Relaxed structures from a DFT study of Al on Si's site at the coherent twin boundary on (111) in SiC (F-43m)

They can include metastable forms and reference structures, such as a clean host or a free molecule. Learned potentials proposed many of the starting structures, and made any amorphous part.

A guest at one site (AlC168Si167, charge -1), relaxed in r2SCAN:
336
Lattice="9.2414 -5.3355 0 0 10.671 0 0 0 35.2273" pbc="T T T"
Si 0 0 -0.003
C 4.617 -2.665 1.871
C 7.701 -2.668 1.874
C 0 0 1.876
C 3.08 0.001 1.874
C 6.161 0 1.876
C 1.54 2.667 1.874
C 4.624 2.67 1.871
C 7.702 2.668 1.874
C 0 5.332 1.871
C 3.08 5.336 1.876
C 6.161 5.336 1.874
C 1.539 8.004 1.874
Si 6.157 -3.554 2.507
Si 1.539 -0.888 2.515
Si 4.619 -0.888 2.511
Si 7.701 -0.891 2.511
Si 0 1.778 2.515
Si 3.084 1.781 2.507
Si 6.163 1.78 2.511
Si 1.54 4.444 2.511
Si 4.622 4.448 2.511
Si 7.702 4.447 2.515
Si 0 7.11 2.507
Si 3.078 7.115 2.511
C 6.152 -3.552 4.378
C 1.538 -0.888 4.393
C 4.618 -0.887 4.391
C 7.7 -0.892 4.391
C 0 1.777 4.393
C 3.089 1.784 4.378
C 6.164 1.78 4.391
C 1.541 4.443 4.391
C 4.623 4.449 4.391
C 7.702 4.447 4.393
C 0 7.104 4.378
C 3.077 7.115 4.391
Si 7.69 -4.44 5.034
Si 3.075 -1.775 5.027
Si 6.156 -1.779 5.024
Si 1.551 0.896 5.034
Si 4.622 0.893 5.024
Si 7.703 0.886 5.024
Si 0 3.551 5.027
Si 3.084 3.557 5.024
Si 6.166 3.56 5.027
Si 1.538 6.222 5.024
Si 4.618 6.229 5.024
Si 0 8.881 5.034
C 7.629 -4.405 6.879
C 3.075 -1.775 6.909
C 6.15 -1.767 6.908
C 1.611 0.931 6.879
C 4.635 0.893 6.908
C 7.696 0.874 6.908
C 0 3.552 6.909
C 3.091 3.569 6.908
C 6.165 3.56 6.909
C 1.544 6.21 6.908
C 4.605 6.229 6.908
C -0.001 8.81 6.879
Si 4.614 -2.664 7.536
Si 7.687 -2.676 7.529
Al 0 0 7.542
Si 3.079 0.016 7.529
Si 6.16 0 7.537
Si 1.553 2.66 7.529
Si 4.627 2.672 7.536
Si 7.715 2.661 7.529
Si 0 5.329 7.536
Si 3.08 5.336 7.537
Si 6.161 5.352 7.529
Si 1.526 7.996 7.529
C 4.619 -2.667 9.434
C 7.699 -2.669 9.433
C 3.08 0.003 9.433
C 6.161 0 9.435
C 1.542 2.667 9.433
C 4.621 2.669 9.434
C 7.703 2.668 9.433
C 0 5.335 9.434
C 3.08 5.336 9.435
C 6.161 5.338 9.433
C 1.538 8.003 9.433
C 0 0 9.524
Si 3.076 -1.776 10.049
Si 0 3.553 10.049
Si 6.165 3.56 10.049
Si 7.712 -4.452 10.064
Si 6.162 -1.78 10.053
Si 1.529 0.883 10.065
Si 4.618 0.889 10.053
Si 7.702 0.892 10.053
Si 3.078 3.556 10.053
Si 1.539 6.228 10.053
Si 4.623 6.225 10.053
Si 0 8.906 10.065
C 3.079 -1.777 11.947
C 6.159 -1.778 11.949
C 4.622 0.891 11.949
C 7.702 0.888 11.949
C 0 3.556 11.947
C 3.082 3.558 11.949
C 6.162 3.558 11.947
C 1.539 6.224 11.949
C 4.62 6.227 11.949
C 7.692 -4.441 11.964
C 1.549 0.895 11.964
C 0 8.883 11.964
Si 6.159 -3.555 12.576
Si 1.539 -0.888 12.573
Si 4.619 -0.888 12.569
Si 7.701 -0.89 12.569
Si 0 1.777 12.573
Si 3.082 1.78 12.576
Si 6.162 1.78 12.569
Si 1.54 4.445 12.569
Si 4.622 4.448 12.569
Si 7.703 4.448 12.573
Si 0 7.112 12.576
Si 3.079 7.116 12.569
C 6.158 -3.554 14.471
C 1.541 -0.889 14.469
C 4.62 -0.888 14.465
C 7.701 -0.889 14.465
C 0 1.78 14.469
C 3.084 1.781 14.471
C 6.162 1.78 14.465
C 1.54 4.446 14.465
C 4.621 4.448 14.465
C 7.701 4.447 14.469
C 0 7.111 14.471
C 3.08 7.115 14.465
Si 4.619 -2.666 15.089
Si 7.7 -2.667 15.088
Si 0 0.001 15.088
Si 3.081 0.002 15.088
Si 6.161 0.001 15.086
Si 1.541 2.668 15.088
Si 4.623 2.67 15.089
Si 7.702 2.668 15.088
Si 0 5.334 15.089
Si 3.08 5.336 15.086
Si 6.161 5.337 15.088
Si 1.54 8.003 15.088
C 4.62 -2.666 16.982
C 7.701 -2.667 16.982
C 0 0.001 16.982
C 3.081 0.001 16.982
C 6.161 0.001 16.98
C 1.541 2.669 16.982
C 4.622 2.669 16.982
C 7.701 2.668 16.982
C 0 5.335 16.982
C 3.081 5.336 16.98
C 6.161 5.336 16.982
C 1.54 8.004 16.982
Si 7.701 -4.445 17.604
Si 3.08 -1.777 17.605
Si 6.161 -1.778 17.604
Si 1.54 0.89 17.604
Si 4.621 0.89 17.604
Si 7.701 0.889 17.604
Si 0 3.557 17.605
Si 3.081 3.558 17.604
Si 6.162 3.558 17.605
Si 1.54 6.225 17.604
Si 4.62 6.226 17.604
Si 0 8.893 17.604
C 7.701 -4.445 19.496
C 3.08 -1.778 19.497
C 6.161 -1.778 19.496
C 1.541 0.89 19.496
C 4.621 0.89 19.496
C 7.701 0.89 19.496
C 0 3.557 19.497
C 3.081 3.558 19.496
C 6.161 3.558 19.497
C 1.54 6.225 19.496
C 4.621 6.226 19.496
C 0 8.893 19.496
Si 6.161 -3.556 20.12
Si 1.54 -0.888 20.121
Si 4.621 -0.888 20.12
Si 7.701 -0.889 20.12
Si 0 1.779 20.121
Si 3.081 1.779 20.12
Si 6.161 1.779 20.12
Si 1.54 4.447 20.12
Si 4.621 4.447 20.12
Si 7.701 4.447 20.121
Si 0 7.115 20.12
Si 3.08 7.115 20.12
C 6.161 -3.556 22.01
C 1.54 -0.889 22.011
C 4.621 -0.889 22.01
C 7.701 -0.889 22.01
C 0 1.779 22.011
C 3.081 1.779 22.01
C 6.161 1.779 22.01
C 1.54 4.447 22.01
C 4.621 4.447 22.01
C 7.701 4.447 22.011
C 0 7.115 22.01
C 3.081 7.115 22.01
Si 4.621 -2.667 22.636
Si 7.701 -2.667 22.636
Si 0 0.001 22.636
Si 3.081 0.001 22.636
Si 6.161 0.001 22.636
Si 1.54 2.668 22.636
Si 4.621 2.668 22.636
Si 7.701 2.668 22.636
Si 0 5.336 22.636
Si 3.081 5.336 22.636
Si 6.161 5.336 22.636
Si 1.54 8.004 22.636
C 4.621 -2.667 24.523
C 7.701 -2.667 24.523
C 0 0.001 24.524
C 3.081 0.001 24.523
C 6.161 0.001 24.524
C 1.54 2.668 24.523
C 4.621 2.668 24.523
C 7.701 2.668 24.523
C 0 5.336 24.523
C 3.081 5.336 24.524
C 6.161 5.336 24.523
C 1.54 8.004 24.523
Si 7.701 -4.446 25.156
Si 3.081 -1.778 25.156
Si 6.161 -1.778 25.156
Si 1.54 0.89 25.156
Si 4.621 0.89 25.156
Si 7.701 0.89 25.156
Si 0 3.558 25.156
Si 3.081 3.558 25.156
Si 6.161 3.558 25.156
Si 1.54 6.225 25.156
Si 4.621 6.225 25.156
Si 0 8.893 25.156
C 7.701 -4.446 27.047
C 3.081 -1.778 27.047
C 6.161 -1.778 27.047
C 1.54 0.89 27.047
C 4.621 0.89 27.047
C 7.701 0.89 27.047
C 0 3.557 27.047
C 3.081 3.557 27.047
C 6.161 3.558 27.047
C 1.54 6.225 27.047
C 4.621 6.225 27.047
C 0 8.893 27.047
Si 4.621 -2.667 27.675
Si 7.701 -2.667 27.675
Si 0 0 27.675
Si 3.081 0.001 27.675
Si 6.161 0 27.675
Si 1.54 2.668 27.675
Si 4.621 2.668 27.675
Si 7.701 2.668 27.675
Si 0 5.336 27.675
Si 3.081 5.336 27.675
Si 6.161 5.336 27.675
Si 1.54 8.004 27.675
C 4.621 -2.667 29.559
C 7.701 -2.667 29.559
C 0 0 29.559
C 3.081 0 29.559
C 6.161 0 29.559
C 1.54 2.668 29.559
C 4.621 2.668 29.559
C 7.701 2.668 29.559
C 0 5.336 29.559
C 3.081 5.336 29.559
C 6.161 5.336 29.559
C 1.54 8.004 29.559
Si 6.161 -3.557 30.191
Si 1.54 -0.889 30.191
Si 4.621 -0.889 30.191
Si 7.701 -0.889 30.191
Si 0 1.779 30.191
Si 3.081 1.779 30.191
Si 6.161 1.779 30.191
Si 1.54 4.447 30.191
Si 4.621 4.447 30.191
Si 7.701 4.447 30.191
Si 0 7.114 30.191
Si 3.081 7.114 30.191
C 6.161 -3.557 32.074
C 1.54 -0.889 32.073
C 4.621 -0.889 32.073
C 7.701 -0.889 32.073
C 0 1.779 32.073
C 3.08 1.779 32.074
C 6.161 1.779 32.073
C 1.54 4.447 32.073
C 4.621 4.447 32.073
C 7.701 4.447 32.073
C 0 7.114 32.074
C 3.08 7.114 32.073
Si 7.701 -4.446 32.707
Si 3.08 -1.778 32.706
Si 6.161 -1.778 32.707
Si 1.54 0.89 32.707
Si 4.621 0.89 32.707
Si 7.701 0.89 32.707
Si 0 3.557 32.706
Si 3.08 3.557 32.707
Si 6.161 3.558 32.706
Si 1.54 6.225 32.707
Si 4.621 6.225 32.707
Si 0 8.893 32.707
C 7.701 -4.446 34.588
C 3.079 -1.778 34.586
C 6.161 -1.778 34.588
C 1.54 0.889 34.588
C 4.621 0.89 34.588
C 7.701 0.889 34.588
C 0 3.556 34.586
C 3.081 3.557 34.588
C 6.162 3.558 34.586
C 1.54 6.225 34.588
C 4.621 6.225 34.588
C 0 8.893 34.588
Si 4.619 -2.667 35.221
Si 7.701 -2.668 35.223
Si 3.08 0 35.222
Si 6.161 0 35.223
Si 1.54 2.668 35.223
Si 4.622 2.669 35.221
Si 7.701 2.668 35.223
Si 0 5.334 35.221
Si 3.08 5.336 35.223
Si 6.161 5.336 35.223
Si 1.54 8.004 35.222

A guest at one site (AlC168Si167, charge -1), relaxed in r2SCAN:
336
Lattice="9.2414 -5.3355 0 0 10.671 0 0 0 35.2273" pbc="T T T"
C 4.62 -2.667 1.875
C 7.701 -2.667 1.876
C 0 0.001 1.876
C 3.08 0.001 1.876
C 6.16 0.001 1.875
C 1.54 2.668 1.876
C 4.62 2.668 1.876
C 7.701 2.668 1.875
C 0 5.336 1.875
C 3.08 5.336 1.875
C 6.161 5.336 1.875
C 1.54 8.004 1.876
Si 6.16 -3.556 2.509
Si 1.54 -0.888 2.512
Si 4.62 -0.889 2.51
Si 7.7 -0.889 2.509
Si 0 1.779 2.512
Si 3.08 1.779 2.512
Si 6.161 1.78 2.509
Si 1.54 4.447 2.51
Si 4.621 4.447 2.509
Si 7.701 4.447 2.51
Si 0 7.114 2.509
Si 3.08 7.114 2.509
C 6.16 -3.555 4.388
C 1.54 -0.888 4.391
C 4.62 -0.889 4.389
C 7.699 -0.888 4.388
C 0 1.779 4.391
C 3.08 1.779 4.391
C 6.162 1.78 4.388
C 1.54 4.446 4.389
C 4.622 4.447 4.388
C 7.701 4.447 4.389
C 0 7.113 4.388
C 3.08 7.113 4.388
Si 7.7 -4.444 5.025
Si 6.16 -1.777 5.025
Si 9.239 -1.777 5.025
Si 1.54 0.89 5.037
Si 4.622 0.891 5.025
Si 7.701 0.89 5.024
Si 3.082 3.558 5.025
Si 6.162 3.558 5.025
Si 1.54 6.224 5.025
Si 4.621 6.225 5.024
Si 0 8.891 5.025
Si 3.08 8.891 5.025
C 7.696 -4.444 6.898
C 6.16 -1.777 6.905
C 9.237 -1.775 6.898
C 1.54 0.89 6.915
C 4.625 0.892 6.898
C 7.701 0.89 6.903
C 3.085 3.561 6.898
C 6.162 3.558 6.905
C 1.54 6.224 6.905
C 4.621 6.225 6.903
C -0.001 8.888 6.898
C 3.081 8.888 6.898
Si 7.703 -2.668 7.542
Si 6.162 0.002 7.545
Si 9.24 0.001 7.545
Si 4.619 2.667 7.542
Si 7.701 2.667 7.545
Si 3.082 5.336 7.545
Si 6.16 5.337 7.545
Si 1.54 8.006 7.542
Si 4.62 8.002 7.545
Si 3.091 -0.006 7.552
Si 1.54 2.681 7.552
Si 9.231 5.33 7.552
C 7.704 -2.669 9.431
C 3.156 -0.043 9.401
C 6.176 -0.002 9.434
C 9.235 0.015 9.434
C 4.617 2.666 9.431
C 7.691 2.656 9.434
C 1.54 2.756 9.401
C 6.145 5.334 9.434
C 9.165 5.292 9.401
C 3.086 5.351 9.434
C 1.54 8.008 9.431
C 4.63 7.991 9.434
Si 3.092 -1.771 10.048
Al 1.54 0.89 10.05
Si 4.62 0.876 10.048
Si 0.012 3.564 10.048
Si 3.068 3.564 10.048
Si 9.23 3.565 10.048
Si 7.701 6.211 10.048
Si 6.166 -1.781 10.054
Si 7.701 0.89 10.058
Si 6.156 3.555 10.054
Si 1.54 6.231 10.054
Si 4.621 6.225 10.058
C 7.701 -4.446 11.946
C 3.08 -1.778 11.946
C 6.162 -1.779 11.947
C 4.62 0.89 11.946
C 7.701 0.89 11.95
C 0 3.557 11.946
C 3.08 3.557 11.946
C 6.16 3.557 11.947
C 1.54 6.226 11.947
C 4.62 6.225 11.95
C 0 8.893 11.946
C 1.54 0.89 12.032
Si 6.164 -3.558 12.568
Si 1.54 -0.875 12.578
Si 4.618 -0.888 12.566
Si 7.704 -0.891 12.568
Si 0.011 1.772 12.578
Si 3.069 1.772 12.578
Si 6.157 1.778 12.568
Si 1.54 4.444 12.566
Si 4.618 4.444 12.568
Si 7.703 4.448 12.566
Si 0 7.118 12.568
Si 3.08 7.118 12.568
C 6.16 -3.556 14.465
C 9.232 -3.552 14.478
C 4.62 -0.889 14.464
C 7.7 -0.889 14.465
C 3.089 1.784 14.478
C 6.161 1.78 14.465
C 1.54 4.446 14.464
C 4.622 4.447 14.465
C 7.701 4.447 14.464
C 0 7.113 14.465
C 3.08 7.113 14.465
C 1.54 9.772 14.478
Si 4.619 -2.667 15.084
Si 7.699 -2.666 15.091
Si 0.001 0.001 15.088
Si 3.079 0.001 15.088
Si 6.16 0.001 15.084
Si 1.54 2.666 15.088
Si 4.622 2.669 15.091
Si 7.702 2.668 15.084
Si 0 5.335 15.084
Si 3.08 5.335 15.084
Si 6.162 5.336 15.084
Si 1.54 8.001 15.091
C 4.62 -2.667 16.98
C 7.698 -2.666 16.986
C -0.001 0 16.984
C 3.081 0 16.984
C 6.16 0.001 16.98
C 1.54 2.669 16.984
C 4.624 2.67 16.986
C 7.702 2.668 16.98
C 0 5.335 16.98
C 3.08 5.335 16.98
C 6.161 5.336 16.98
C 1.54 8 16.986
Si 7.701 -4.445 17.603
Si 3.08 -1.779 17.603
Si 6.159 -1.777 17.604
Si 9.24 -1.779 17.603
Si 1.54 0.889 17.603
Si 4.621 0.89 17.603
Si 7.701 0.889 17.601
Si 3.081 3.557 17.603
Si 6.162 3.558 17.604
Si 1.54 6.223 17.604
Si 4.62 6.225 17.601
Si 0 8.892 17.603
C 7.701 -4.446 19.497
C 3.08 -1.779 19.497
C 6.159 -1.778 19.497
C 1.54 0.889 19.497
C 4.621 0.89 19.497
C 7.701 0.889 19.496
C -0.001 3.557 19.497
C 3.08 3.557 19.497
C 6.162 3.558 19.497
C 1.54 6.224 19.497
C 4.62 6.225 19.496
C 0 8.892 19.497
Si 6.16 -3.557 20.119
Si 1.54 -0.889 20.119
Si 4.62 -0.889 20.12
Si 7.7 -0.889 20.119
Si 0 1.779 20.119
Si 3.08 1.779 20.119
Si 6.161 1.779 20.119
Si 1.54 4.446 20.12
Si 4.621 4.447 20.119
Si 7.701 4.447 20.12
Si 0 7.114 20.119
Si 3.08 7.114 20.119
C 6.16 -3.557 22.011
C 1.54 -0.889 22.011
C 4.62 -0.889 22.012
C 7.701 -0.889 22.011
C 0 1.779 22.011
C 3.08 1.779 22.011
C 6.161 1.779 22.011
C 1.54 4.446 22.012
C 4.621 4.447 22.011
C 7.701 4.447 22.012
C 0 7.114 22.011
C 3.08 7.114 22.011
Si 4.62 -2.668 22.635
Si 7.701 -2.667 22.635
Si 0 0 22.635
Si 3.08 0 22.635
Si 6.161 0 22.635
Si 1.54 2.668 22.635
Si 4.621 2.668 22.635
Si 7.701 2.668 22.635
Si 0 5.336 22.635
Si 3.08 5.336 22.635
Si 6.161 5.336 22.635
Si 1.54 8.003 22.635
C 4.62 -2.668 24.525
C 7.701 -2.667 24.524
C 0 0 24.525
C 3.08 0 24.525
C 6.161 0 24.525
C 1.54 2.668 24.525
C 4.621 2.668 24.524
C 7.701 2.668 24.525
C 0 5.336 24.525
C 3.08 5.336 24.525
C 6.161 5.336 24.525
C 1.54 8.003 24.524
Si 7.701 -4.446 25.155
Si 3.08 -1.778 25.155
Si 6.161 -1.778 25.155
Si 1.54 0.889 25.156
Si 4.62 0.89 25.155
Si 7.701 0.889 25.155
Si 0 3.557 25.155
Si 3.08 3.557 25.155
Si 6.161 3.557 25.155
Si 1.54 6.225 25.155
Si 4.62 6.225 25.155
Si 0 8.893 25.155
C 7.701 -4.446 27.049
C 3.08 -1.778 27.049
C 6.161 -1.778 27.049
C 1.54 0.89 27.049
C 4.621 0.89 27.049
C 7.701 0.89 27.049
C 0 3.557 27.049
C 3.08 3.557 27.049
C 6.161 3.557 27.049
C 1.54 6.225 27.049
C 4.62 6.225 27.049
C 0 8.893 27.049
Si 4.621 -2.667 27.675
Si 7.701 -2.667 27.675
Si 0 0 27.675
Si 3.08 0 27.675
Si 6.161 0 27.675
Si 1.54 2.668 27.675
Si 4.621 2.668 27.675
Si 7.701 2.668 27.675
Si 0 5.336 27.675
Si 3.08 5.336 27.675
Si 6.161 5.336 27.675
Si 1.54 8.004 27.675
C 4.621 -2.667 29.56
C 7.701 -2.667 29.56
C 0 0 29.56
C 3.08 0 29.56
C 6.161 0 29.56
C 1.54 2.668 29.56
C 4.621 2.668 29.56
C 7.701 2.668 29.56
C 0 5.336 29.56
C 3.08 5.336 29.56
C 6.161 5.336 29.56
C 1.54 8.004 29.56
Si 6.161 -3.557 30.19
Si 1.54 -0.889 30.19
Si 4.621 -0.889 30.19
Si 7.701 -0.889 30.19
Si 0 1.779 30.19
Si 3.08 1.779 30.19
Si 6.161 1.779 30.19
Si 1.54 4.447 30.19
Si 4.621 4.447 30.19
Si 7.701 4.447 30.19
Si 0 7.114 30.19
Si 3.08 7.114 30.19
C 6.161 -3.557 32.075
C 1.54 -0.889 32.075
C 4.621 -0.889 32.075
C 7.701 -0.889 32.075
C 0 1.779 32.075
C 3.08 1.779 32.075
C 6.161 1.779 32.075
C 1.54 4.447 32.075
C 4.621 4.447 32.075
C 7.701 4.447 32.075
C 0 7.115 32.075
C 3.08 7.115 32.075
Si 7.701 -4.446 32.706
Si 3.08 -1.778 32.706
Si 6.161 -1.778 32.706
Si 1.54 0.89 32.706
Si 4.62 0.89 32.706
Si 7.701 0.89 32.706
Si 0 3.557 32.706
Si 3.08 3.557 32.706
Si 6.161 3.557 32.706
Si 1.54 6.225 32.706
Si 4.621 6.225 32.706
Si 0 8.893 32.706
C 7.701 -4.446 34.589
C 3.08 -1.778 34.589
C 6.161 -1.778 34.589
C 1.54 0.89 34.589
C 4.62 0.89 34.589
C 7.701 0.89 34.589
C 0 3.557 34.589
C 3.08 3.557 34.589
C 6.161 3.557 34.589
C 1.54 6.225 34.589
C 4.621 6.225 34.589
C 0 8.893 34.589
Si 4.62 -2.667 35.222
Si 7.701 -2.667 35.222
Si 0 0.001 35.222
Si 3.08 0.001 35.222
Si 6.161 0.001 35.222
Si 1.54 2.668 35.222
Si 4.62 2.668 35.222
Si 7.701 2.668 35.222
Si 0 5.336 35.222
Si 3.08 5.336 35.222
Si 6.161 5.336 35.222
Si 1.54 8.004 35.222
